Relaxed structures from a DFT study of AlMe2Cl adsorbed on amorphous HfO2 with 6.7 OH per nm²

They can include metastable forms and reference structures, such as a clean host or a free molecule. Learned potentials proposed many of the starting structures, and made any amorphous part.

A slab (AlC2ClH20Hf28O63), relaxed in r2SCAN+rVV10 with the first 49 atoms held:
115
Lattice="11.0452 0 0 -0.3012 10.8186 0 0 0 34" pbc="T T F"
H 3.936 6.808 5
O 4.146 7.473 5.655
H 0.503 1.544 6.021
H 2.618 3.776 6.006
O 1.034 0.885 6.479
O 1.971 3.436 6.627
H 6.892 8.544 6.691
O 1.544 9.102 6.869
O 9.528 8.735 7.066
Hf 3.057 7.979 7.209
H 4.377 10.627 7.22
O 2.018 6.307 7.3
O 4.565 9.685 7.311
O 6.901 8.257 7.61
Hf -0.088 9.996 7.559
O 10.165 4.413 7.75
Hf 2.333 1.742 7.914
O 4.261 1.958 7.916
Hf 1.026 4.792 7.981
H 6.879 6.044 7.958
O 9.872 0.572 8.287
O 6.962 5.309 8.578
O 7.571 2.533 8.751
Hf 8.725 8.243 8.782
O 1.72 0.124 8.932
Hf 5.617 9.168 9.042
O 1.548 3.061 9.13
Hf 8.717 4.309 9.109
O 3.958 7.954 9.117
Hf 5.618 2.347 9.356
O 9.403 6.454 9.389
O 10.53 9.066 9.431
O 5.564 0.263 9.567
Hf 8.797 1.012 9.78
O 7.66 9.826 9.836
O 0.983 5.385 9.872
O 5.046 4.194 9.951
O 6.887 7.56 9.973
O 9.74 2.813 10.215
Hf 6.206 5.764 10.69
O 1.466 8.172 10.661
Hf 0.733 10.249 10.7
Hf -0.152 6.857 10.828
Hf 0.517 3.438 10.92
O 7.726 4.499 10.956
O 4.279 2.079 11.061
O 6.846 1.814 11.203
Hf 3.387 7.977 11.179
O 5.192 9.052 11.168
O 9.958 0.177 11.257
O 0.985 1.483 11.34
O 4.173 6.118 11.335
O 2.793 10.186 11.547
Hf 5.165 0.302 11.642
O 10.288 5.042 11.583
Hf 4.028 3.986 11.783
O 9.399 8.108 11.829
Hf 7.379 8.676 11.763
O 2.079 3.921 12.155
O 6.774 6.857 12.456
O 6.708 10.444 12.51
Hf 7.474 3.128 12.593
O 5.789 4.288 12.587
O 0.445 9.91 12.728
O 0.412 6.861 12.901
Hf 10.773 1.067 12.981
O -0.075 3.157 13.203
O 3.012 8.127 13.246
O 8.847 1.741 13.302
O 4.439 0.129 13.53
Hf 10.26 5.148 13.567
O 8.294 4.724 13.802
H 5.718 5.013 13.821
Hf 10.165 8.612 13.777
Hf 2.248 10.101 13.758
O 7.87 8.703 13.943
O 6.51 1.876 13.993
O 3.195 5.251 14.024
O 1.55 1.236 14.066
O 3.889 2.887 14.129
Hf 1.863 3.328 14.141
Hf 7.879 0.149 14.176
O 9.59 10.514 14.347
Hf 7.514 6.622 14.368
Hf 1.92 6.819 14.369
O 9.531 6.827 14.605
O 5.811 5.457 14.746
O 0.76 5.038 14.819
O 0.982 8.64 14.859
Hf 4.891 1.396 15.045
O 3.1 10.751 15.691
O 6.523 0.104 15.763
Hf 4.189 4.77 15.784
O 2.418 3.588 16.208
O 2.951 6.527 16.192
O 7.2 6.891 16.414
H 6.061 10.218 16.425
O 5.089 2.924 16.485
H 2.541 10.774 16.473
H 1.723 4.096 16.643
H 6.475 6.283 16.732
H 8.566 10.172 16.84
H 3.147 7.155 16.893
H 9.766 8.884 16.892
H 5.591 3.034 17.297
O 5.133 5.469 17.426
C 8.905 9.311 17.421
Al 7.554 7.958 17.863
H 4.918 6.196 18.017
Cl 5.496 8.881 18.013
H 9.306 9.724 18.354
H 8.801 6.296 19.363
C 7.838 6.815 19.421
H 7.07 6.043 19.529
H 7.846 7.39 20.351

A slab (AlC2ClH20Hf28O63), relaxed in r2SCAN+rVV10 with the first 49 atoms held:
115
Lattice="11.0452 0 0 -0.3012 10.8186 0 0 0 34" pbc="T T F"
H 3.936 6.808 5
O 4.146 7.473 5.655
H 0.503 1.544 6.021
H 2.618 3.776 6.006
O 1.034 0.885 6.479
O 1.971 3.436 6.627
H 6.892 8.544 6.691
O 1.544 9.102 6.869
O 9.528 8.735 7.066
Hf 3.057 7.979 7.209
H 4.377 10.627 7.22
O 2.018 6.307 7.3
O 4.565 9.685 7.311
O 6.901 8.257 7.61
Hf -0.088 9.996 7.559
O 10.165 4.413 7.75
Hf 2.333 1.742 7.914
O 4.261 1.958 7.916
Hf 1.026 4.792 7.981
H 6.879 6.044 7.958
O 9.872 0.572 8.287
O 6.962 5.309 8.578
O 7.571 2.533 8.751
Hf 8.725 8.243 8.782
O 1.72 0.124 8.932
Hf 5.617 9.168 9.042
O 1.548 3.061 9.13
Hf 8.717 4.309 9.109
O 3.958 7.954 9.117
Hf 5.618 2.347 9.356
O 9.403 6.454 9.389
O 10.53 9.066 9.431
O 5.564 0.263 9.567
Hf 8.797 1.012 9.78
O 7.66 9.826 9.836
O 0.983 5.385 9.872
O 5.046 4.194 9.951
O 6.887 7.56 9.973
O 9.74 2.813 10.215
Hf 6.206 5.764 10.69
O 1.466 8.172 10.661
Hf 0.733 10.249 10.7
Hf -0.152 6.857 10.828
Hf 0.517 3.438 10.92
O 7.726 4.499 10.956
O 4.279 2.079 11.061
O 6.846 1.814 11.203
Hf 3.387 7.977 11.179
O 5.192 9.052 11.168
O 9.95 0.152 11.269
O 0.975 1.477 11.337
O 4.181 6.114 11.336
O 2.774 10.163 11.536
Hf 5.179 0.306 11.64
O 10.302 5.04 11.596
Hf 4.03 3.994 11.778
O 9.406 8.08 11.782
Hf 7.392 8.738 11.754
O 2.086 3.883 12.159
O 6.745 6.922 12.478
O 6.667 10.461 12.549
Hf 7.482 3.102 12.623
O 5.787 4.246 12.602
O 0.417 9.911 12.736
O 0.372 6.88 12.931
Hf 10.796 1.073 12.971
O 8.857 1.663 13.238
O -0.084 3.148 13.206
O 3.001 8.112 13.243
O 4.368 0.202 13.483
Hf 10.214 5.136 13.58
Hf 10.17 8.539 13.745
Hf 2.241 10.083 13.741
O 8.275 4.676 13.791
O 8.029 8.841 13.839
H 5.818 4.82 13.924
O 3.213 5.22 14.017
O 1.556 1.234 14.06
O 6.536 1.853 14.074
Hf 7.896 0.161 14.243
Hf 1.862 3.327 14.157
O 3.885 2.867 14.258
Hf 7.391 6.675 14.361
Hf 1.933 6.795 14.39
O 9.429 6.813 14.608
O 9.753 10.543 14.592
O 0.747 5.043 14.806
O 5.904 5.268 14.844
O 0.969 8.614 14.869
Hf 4.893 1.311 15.077
O 6.042 10.574 15.576
O 3.089 10.667 15.668
Hf 4.195 4.677 15.804
O 6.462 7.704 15.802
H 5.938 9.623 15.789
O 2.378 3.572 16.23
O 2.947 6.461 16.176
H 5.918 7.205 16.432
Al 9.995 10.679 16.423
H 2.472 10.751 16.404
Cl 8.737 1.53 16.494
O 5.073 2.814 16.574
H 1.702 4.084 16.688
H 1.42 1.331 16.835
H 8.26 8.752 16.9
H 3.133 6.912 17.004
H 9.921 8.19 17.072
C 9.26 9.052 17.221
C 0.824 0.571 17.34
H 5.75 2.839 17.254
O 4.922 5.569 17.46
H 1.166 10.562 17.666
H 5.614 5.233 18.032
H 0.46 1.029 18.268
H 9.209 9.214 18.304

A slab (AlC2ClH20Hf28O63), relaxed in r2SCAN+rVV10 with the first 49 atoms held:
115
Lattice="11.0452 0 0 -0.3012 10.8186 0 0 0 34" pbc="T T F"
H 3.936 6.808 5
O 4.146 7.473 5.655
H 0.503 1.544 6.021
H 2.618 3.776 6.006
O 1.034 0.885 6.479
O 1.971 3.436 6.627
H 6.892 8.544 6.691
O 1.544 9.102 6.869
O 9.528 8.735 7.066
Hf 3.057 7.979 7.209
H 4.377 10.627 7.22
O 2.018 6.307 7.3
O 4.565 9.685 7.311
O 6.901 8.257 7.61
Hf -0.088 9.996 7.559
O 10.165 4.413 7.75
Hf 2.333 1.742 7.914
O 4.261 1.958 7.916
Hf 1.026 4.792 7.981
H 6.879 6.044 7.958
O 9.872 0.572 8.287
O 6.962 5.309 8.578
O 7.571 2.533 8.751
Hf 8.725 8.243 8.782
O 1.72 0.124 8.932
Hf 5.617 9.168 9.042
O 1.548 3.061 9.13
Hf 8.717 4.309 9.109
O 3.958 7.954 9.117
Hf 5.618 2.347 9.356
O 9.403 6.454 9.389
O 10.53 9.066 9.431
O 5.564 0.263 9.567
Hf 8.797 1.012 9.78
O 7.66 9.826 9.836
O 0.983 5.385 9.872
O 5.046 4.194 9.951
O 6.887 7.56 9.973
O 9.74 2.813 10.215
Hf 6.206 5.764 10.69
O 1.466 8.172 10.661
Hf 0.733 10.249 10.7
Hf -0.152 6.857 10.828
Hf 0.517 3.438 10.92
O 7.726 4.499 10.956
O 4.279 2.079 11.061
O 6.846 1.814 11.203
Hf 3.387 7.977 11.179
O 5.192 9.052 11.168
O 9.958 0.177 11.257
O 0.985 1.483 11.34
O 4.173 6.118 11.335
O 2.793 10.186 11.547
Hf 5.165 0.302 11.642
O 10.288 5.042 11.583
Hf 4.028 3.986 11.783
O 9.399 8.108 11.829
Hf 7.379 8.676 11.763
O 2.079 3.921 12.155
O 6.774 6.857 12.456
O 6.707 10.444 12.51
Hf 7.474 3.128 12.593
O 5.789 4.288 12.587
O 0.445 9.91 12.728
O 0.412 6.861 12.901
Hf 10.773 1.067 12.981
O -0.075 3.157 13.203
O 3.012 8.126 13.246
O 8.847 1.74 13.302
O 4.439 0.13 13.53
Hf 10.26 5.148 13.567
O 8.294 4.724 13.802
H 5.717 5.013 13.821
Hf 10.165 8.612 13.777
Hf 2.248 10.101 13.758
O 7.87 8.703 13.943
O 6.51 1.875 13.994
O 3.194 5.25 14.024
O 1.55 1.236 14.066
O 3.889 2.887 14.13
Hf 1.863 3.328 14.141
Hf 7.879 0.149 14.176
O 9.59 10.514 14.348
Hf 7.514 6.622 14.368
Hf 1.92 6.819 14.369
O 9.531 6.827 14.605
O 5.811 5.456 14.746
O 0.76 5.038 14.819
O 0.982 8.64 14.859
Hf 4.891 1.395 15.045
O 3.1 10.75 15.691
O 6.523 0.103 15.763
Hf 4.189 4.77 15.784
O 2.418 3.589 16.209
O 2.951 6.527 16.192
O 7.2 6.89 16.414
H 6.061 10.217 16.425
O 5.088 2.923 16.486
H 2.541 10.773 16.473
H 1.722 4.097 16.643
H 6.475 6.282 16.732
H 8.563 10.172 16.841
H 3.147 7.154 16.893
H 9.766 8.888 16.894
H 5.59 3.033 17.298
O 5.133 5.468 17.426
C 8.904 9.312 17.423
Al 7.554 7.957 17.863
H 4.918 6.195 18.018
Cl 5.496 8.88 18.013
H 9.302 9.726 18.355
H 8.799 6.291 19.362
C 7.838 6.813 19.421
H 7.068 6.043 19.53
H 7.849 7.388 20.351

A slab (AlC2ClH20Hf28O63), relaxed in r2SCAN+rVV10 with the first 49 atoms held:
115
Lattice="11.0452 0 0 -0.3012 10.8186 0 0 0 34" pbc="T T F"
H 3.936 6.808 5
O 4.146 7.473 5.655
H 0.503 1.544 6.021
H 2.618 3.776 6.006
O 1.034 0.885 6.479
O 1.971 3.436 6.627
H 6.892 8.544 6.691
O 1.544 9.102 6.869
O 9.528 8.735 7.066
Hf 3.057 7.979 7.209
H 4.377 10.627 7.22
O 2.018 6.307 7.3
O 4.565 9.685 7.311
O 6.901 8.257 7.61
Hf -0.088 9.996 7.559
O 10.165 4.413 7.75
Hf 2.333 1.742 7.914
O 4.261 1.958 7.916
Hf 1.026 4.792 7.981
H 6.879 6.044 7.958
O 9.872 0.572 8.287
O 6.962 5.309 8.578
O 7.571 2.533 8.751
Hf 8.725 8.243 8.782
O 1.72 0.124 8.932
Hf 5.617 9.168 9.042
O 1.548 3.061 9.13
Hf 8.717 4.309 9.109
O 3.958 7.954 9.117
Hf 5.618 2.347 9.356
O 9.403 6.454 9.389
O 10.53 9.066 9.431
O 5.564 0.263 9.567
Hf 8.797 1.012 9.78
O 7.66 9.826 9.836
O 0.983 5.385 9.872
O 5.046 4.194 9.951
O 6.887 7.56 9.973
O 9.74 2.813 10.215
Hf 6.206 5.764 10.69
O 1.466 8.172 10.661
Hf 0.733 10.249 10.7
Hf -0.152 6.857 10.828
Hf 0.517 3.438 10.92
O 7.726 4.499 10.956
O 4.279 2.079 11.061
O 6.846 1.814 11.203
Hf 3.387 7.977 11.179
O 5.192 9.052 11.168
O 9.958 0.177 11.257
O 0.985 1.483 11.34
O 4.173 6.118 11.335
O 2.793 10.186 11.548
Hf 5.165 0.302 11.642
O 10.288 5.041 11.583
Hf 4.028 3.986 11.782
O 9.399 8.108 11.829
Hf 7.379 8.676 11.763
O 2.079 3.92 12.155
O 6.774 6.857 12.456
O 6.708 10.444 12.51
Hf 7.474 3.128 12.593
O 5.788 4.288 12.587
O 0.445 9.91 12.728
O 0.412 6.861 12.901
Hf 10.773 1.067 12.981
O -0.075 3.157 13.204
O 3.012 8.126 13.246
O 8.847 1.741 13.301
O 4.439 0.13 13.53
Hf 10.26 5.148 13.567
O 8.294 4.724 13.802
H 5.717 5.014 13.821
Hf 10.165 8.612 13.777
Hf 2.248 10.101 13.758
O 7.87 8.703 13.943
O 6.511 1.876 13.994
O 3.194 5.25 14.023
O 1.551 1.236 14.066
O 3.889 2.887 14.132
Hf 1.863 3.328 14.141
Hf 7.879 0.149 14.176
O 9.59 10.514 14.347
Hf 7.514 6.622 14.368
Hf 1.921 6.819 14.369
O 9.531 6.827 14.604
O 5.81 5.457 14.746
O 0.76 5.039 14.819
O 0.982 8.64 14.859
Hf 4.891 1.395 15.046
O 3.101 10.75 15.691
O 6.524 0.104 15.763
Hf 4.189 4.769 15.784
O 2.418 3.589 16.209
O 2.953 6.527 16.191
O 7.2 6.888 16.415
H 6.063 10.216 16.424
O 5.089 2.923 16.486
H 2.542 10.773 16.473
H 1.722 4.098 16.643
H 6.475 6.281 16.733
H 8.567 10.168 16.838
H 3.151 7.155 16.891
H 9.764 8.878 16.885
H 5.591 3.034 17.298
O 5.133 5.467 17.426
C 8.906 9.306 17.419
Al 7.554 7.955 17.864
H 4.917 6.193 18.017
Cl 5.497 8.88 18.012
H 9.313 9.72 18.348
H 8.803 6.292 19.361
C 7.842 6.814 19.422
H 7.073 6.044 19.537
H 7.856 7.39 20.352

A slab (H14Hf28O63), relaxed in r2SCAN+rVV10 with the first 49 atoms held:
105
Lattice="11.0452 0 0 -0.3012 10.8186 0 0 0 30" pbc="T T F"
H 3.936 6.808 5
O 4.146 7.473 5.655
H 0.503 1.544 6.021
H 2.618 3.776 6.006
O 1.034 0.885 6.479
O 1.971 3.436 6.627
H 6.892 8.544 6.691
O 1.544 9.102 6.869
O 9.528 8.735 7.066
Hf 3.057 7.979 7.209
H 4.377 10.627 7.22
O 2.018 6.307 7.3
O 4.565 9.685 7.311
O 6.901 8.257 7.61
Hf -0.088 9.996 7.559
O 10.165 4.413 7.75
Hf 2.333 1.742 7.914
O 4.261 1.958 7.916
Hf 1.026 4.792 7.981
H 6.879 6.044 7.958
O 9.872 0.572 8.287
O 6.962 5.309 8.578
O 7.571 2.533 8.751
Hf 8.725 8.243 8.782
O 1.72 0.124 8.932
Hf 5.617 9.168 9.042
O 1.548 3.061 9.13
Hf 8.717 4.309 9.109
O 3.958 7.954 9.117
Hf 5.618 2.347 9.356
O 9.403 6.454 9.389
O 10.53 9.066 9.431
O 5.564 0.263 9.567
Hf 8.797 1.012 9.78
O 7.66 9.826 9.836
O 0.983 5.385 9.872
O 5.046 4.194 9.951
O 6.887 7.56 9.973
O 9.74 2.813 10.215
Hf 6.206 5.764 10.69
O 1.466 8.172 10.661
Hf 0.733 10.249 10.7
Hf -0.152 6.857 10.828
Hf 0.517 3.438 10.92
O 7.726 4.499 10.956
O 4.279 2.079 11.061
O 6.846 1.814 11.203
Hf 3.387 7.977 11.179
O 5.192 9.052 11.168
O 9.961 0.167 11.26
O 0.986 1.481 11.341
O 4.173 6.113 11.333
O 2.795 10.181 11.55
Hf 5.156 0.299 11.636
O 10.294 5.038 11.593
Hf 7.384 8.695 11.744
Hf 4.032 3.994 11.775
O 9.407 8.095 11.792
O 2.088 3.902 12.16
O 6.737 6.885 12.467
O 6.696 10.459 12.483
Hf 7.481 3.129 12.607
O 5.779 4.258 12.612
O 0.45 9.905 12.729
O 0.39 6.87 12.913
Hf 10.789 1.064 12.989
O -0.068 3.154 13.22
O 3.015 8.112 13.239
O 8.861 1.729 13.262
O 4.442 0.127 13.534
Hf 10.225 5.149 13.578
O 8.281 4.701 13.808
Hf 10.155 8.599 13.752
O 7.938 8.762 13.838
Hf 2.249 10.088 13.76
H 5.784 4.889 13.931
O 3.204 5.214 14.047
Hf 7.91 0.133 14.138
O 1.567 1.225 14.073
O 6.559 1.865 14.073
O 3.895 2.85 14.228
Hf 1.866 3.328 14.153
Hf 7.432 6.692 14.377
Hf 1.921 6.803 14.36
O 9.626 10.521 14.391
O 9.47 6.839 14.614
O 0.745 5.045 14.819
O 5.871 5.333 14.85
O 0.993 8.622 14.861
Hf 4.922 1.346 15.069
O 3.104 10.707 15.711
O 6.242 10.72 15.707
Hf 4.19 4.702 15.825
O 6.699 7.633 15.989
H 6.146 9.8 16.013
O 2.368 3.581 16.236
O 2.945 6.495 16.18
H 2.779 0.004 16.431
O 5.054 2.826 16.562
H 1.682 4.14 16.619
H 6.195 7.08 16.6
H 2.993 7.048 16.96
H 5.509 2.978 17.393
O 4.962 5.323 17.566
H 4.716 5.962 18.233
